Relaxed structures: R-3m LiCoO2(10-14) on Fd-3m MgAl2O4(100)

2 cells of LiCoO2(10-14) on 1 of MgAl2O4(100), with [1-210] along [011]; the film is strained by +1.7% and +1.1% in the plane and −0.7% along its normal. The learned potential PET-MAD placed the film on the substrate, for up to three pairs of terminations. DFT then relaxed up to 6 Å on each side of the interface, with the rest of the substrate held and the rest of the film rigid, and the same atoms of each slab alone.

The interface (18 Al, 18 Co, 18 Li, 9 Mg and 72 O atoms), relaxed in r2SCAN+rVV10:
135
Lattice="5.7005 0 0 0 5.7005 0 0 0 50.4" pbc="T T F"
O 1.285 3.203 6.939
O 4.088 4.568 7.487
Al 5.66 3.941 7.572
Mg 2.751 3.095 8.11
O 5.614 1.124 9.183
Al 4.183 5.614 9.222
O 2.785 1.272 9.289
O 0.094 4.374 9.313
Al 1.347 0.054 9.547
O 2.715 4.439 9.559
Mg 0.008 2.702 10.353
O 4.086 0.012 11.232
O 1.56 0.078 11.351
Al 2.87 1.448 11.376
Al 2.835 4.282 11.396
O 1.573 2.844 11.499
O 4.125 2.849 11.476
Mg 5.639 5.698 12.398
O 2.85 1.578 13.29
O 2.85 4.122 13.29
Al 1.425 2.85 13.398
Al 4.275 2.85 13.398
O 0 1.578 13.506
O 0 4.122 13.506
Mg 2.85 0 14.406
O 1.272 2.85 15.305
O 4.429 2.85 15.305
Al 0 1.425 15.413
Al 0 4.275 15.413
O 1.272 0 15.522
O 4.429 0 15.522
Mg 2.85 2.85 16.421
O 0 1.272 17.32
O 0 4.429 17.32
Al 1.425 0 17.429
Al 4.275 0 17.429
O 2.85 1.272 17.537
O 2.85 4.429 17.537
Mg 0 2.85 18.436
O 1.578 0 19.336
O 4.122 0 19.336
Al 2.85 1.425 19.444
Al 2.85 4.275 19.444
O 1.578 2.85 19.553
O 4.122 2.85 19.553
Mg 5.696 5.641 20.443
O 2.856 1.567 21.353
Al 1.421 2.837 21.436
O 2.85 4.134 21.381
O 5.643 1.558 21.491
Al 4.258 2.872 21.472
O 0.002 4.09 21.606
Mg 2.944 0.017 22.558
Al 5.656 1.333 23.296
O 1.267 2.722 23.261
O 4.431 2.785 23.515
Al 0.081 4.194 23.617
O 4.577 5.609 23.621
O 1.314 0.116 23.695
Mg 2.656 2.77 24.6
O 0.97 4.019 25.337
Al 1.605 5.631 25.549
O 2.73 1.235 25.697
Li 0.129 3.956 27.236
O 1.397 5.652 27.397
O 4.275 5.671 27.548
Co 2.849 1.247 27.57
Co 5.641 1.218 27.658
O 1.413 2.513 27.726
O 4.27 2.521 27.691
Li 2.999 4.113 27.765
O 0.015 1.337 29.499
O 2.856 1.315 29.505
Co 1.428 2.608 29.595
Co 4.284 2.616 29.597
Li 1.422 5.444 29.556
Li 4.3 5.457 29.561
O 0.009 3.902 29.677
O 2.854 3.899 29.672
O 1.435 2.726 31.518
O 4.285 2.725 31.505
Li 0.01 1.176 31.604
Li 2.855 1.164 31.551
Co 0.01 4.018 31.57
Co 2.858 4.019 31.573
O 1.432 5.31 31.633
O 4.286 5.311 31.633
Li 1.436 2.576 33.542
Li 4.286 2.576 33.542
O 0.012 4.136 33.477
O 2.862 4.136 33.477
Co 1.433 5.426 33.541
Co 4.283 5.426 33.541
O 0.004 1.016 33.605
O 2.854 1.016 33.605
Co 0.008 1.133 35.514
Co 2.858 1.133 35.514
Li 0.011 3.984 35.515
Li 2.861 3.984 35.515
O 1.437 5.543 35.45
O 4.287 5.543 35.45
O 1.429 2.424 35.578
O 4.279 2.424 35.578
O 0.012 1.25 37.424
O 2.862 1.25 37.424
Co 1.433 2.541 37.488
Co 4.283 2.541 37.488
Li 1.436 5.391 37.489
Li 4.286 5.391 37.489
O 0.004 3.832 37.552
O 2.854 3.832 37.552
O 1.437 2.658 39.397
O 4.287 2.658 39.397
Li 0.011 1.098 39.462
Li 2.861 1.098 39.462
Co 0.008 3.948 39.462
Co 2.858 3.948 39.462
O 1.429 5.239 39.526
O 4.279 5.239 39.526
O 0.007 4.064 41.368
O 2.857 4.064 41.368
Co 1.431 5.343 41.447
Co 4.282 5.343 41.447
O 0.006 0.918 41.537
O 2.856 0.918 41.537
Li 1.435 2.55 41.472
Li 4.286 2.55 41.472
Co 0.006 1.081 43.355
Co 2.856 1.081 43.355
O 1.43 5.466 43.358
O 4.28 5.466 43.358
O 1.431 2.318 43.451
O 4.281 2.318 43.451
Li 0.012 3.839 43.456
Li 2.862 3.839 43.456

The strained slab of R-3m LiCoO2(10-14) alone (18 Co, 18 Li and 36 O atoms), relaxed in r2SCAN+rVV10:
72
Lattice="5.7005 0 0 0 5.7005 0 0 0 30.24" pbc="T T F"
Li 0.006 4.123 7.207
Li 2.856 4.123 7.207
O 1.432 5.64 7.188
O 4.282 5.64 7.188
Co 0.007 1.168 7.283
Co 2.857 1.168 7.283
O 1.432 2.483 7.291
O 4.282 2.483 7.291
O 0.007 1.335 9.113
O 2.857 1.335 9.113
Co 1.432 2.61 9.192
Co 4.282 2.61 9.192
Li 1.431 5.419 9.169
Li 4.281 5.419 9.169
O 0.007 3.894 9.269
O 2.857 3.894 9.269
O 1.432 2.721 11.11
O 4.283 2.721 11.11
Li 0.006 1.165 11.19
Li 2.856 1.165 11.19
Co 0.007 4.012 11.171
Co 2.857 4.012 11.171
O 1.432 5.305 11.235
O 4.282 5.305 11.235
Li 1.434 2.568 13.143
Li 4.284 2.568 13.143
O 0.01 4.128 13.078
O 2.86 4.128 13.078
Co 1.431 5.418 13.142
Co 4.282 5.418 13.142
O 0.002 1.009 13.207
O 2.852 1.009 13.207
Co 0.006 1.125 15.116
Co 2.856 1.125 15.116
Li 0.009 3.976 15.117
Li 2.859 3.976 15.117
O 1.435 5.535 15.052
O 4.285 5.535 15.052
O 1.427 2.416 15.18
O 4.277 2.416 15.18
O 0.01 1.242 17.025
O 2.86 1.242 17.025
Co 1.431 2.533 17.09
Co 4.282 2.533 17.09
Li 1.434 5.383 17.09
Li 4.284 5.383 17.09
O 0.002 3.824 17.154
O 2.852 3.824 17.154
O 1.435 2.65 18.999
O 4.285 2.65 18.999
Li 0.009 1.091 19.064
Li 2.859 1.091 19.064
Co 0.006 3.941 19.063
Co 2.856 3.941 19.063
O 1.427 5.231 19.127
O 4.277 5.231 19.127
O 0.005 4.056 20.97
O 2.856 4.056 20.97
Co 1.429 5.335 21.048
Co 4.28 5.335 21.048
O 0.004 0.911 21.139
O 2.854 0.911 21.139
Li 1.434 2.543 21.074
Li 4.284 2.543 21.074
Co 0.004 1.073 22.957
Co 2.854 1.073 22.957
O 1.428 5.458 22.96
O 4.279 5.458 22.96
O 1.429 2.31 23.052
O 4.279 2.31 23.052
Li 0.01 3.831 23.058
Li 2.86 3.831 23.058
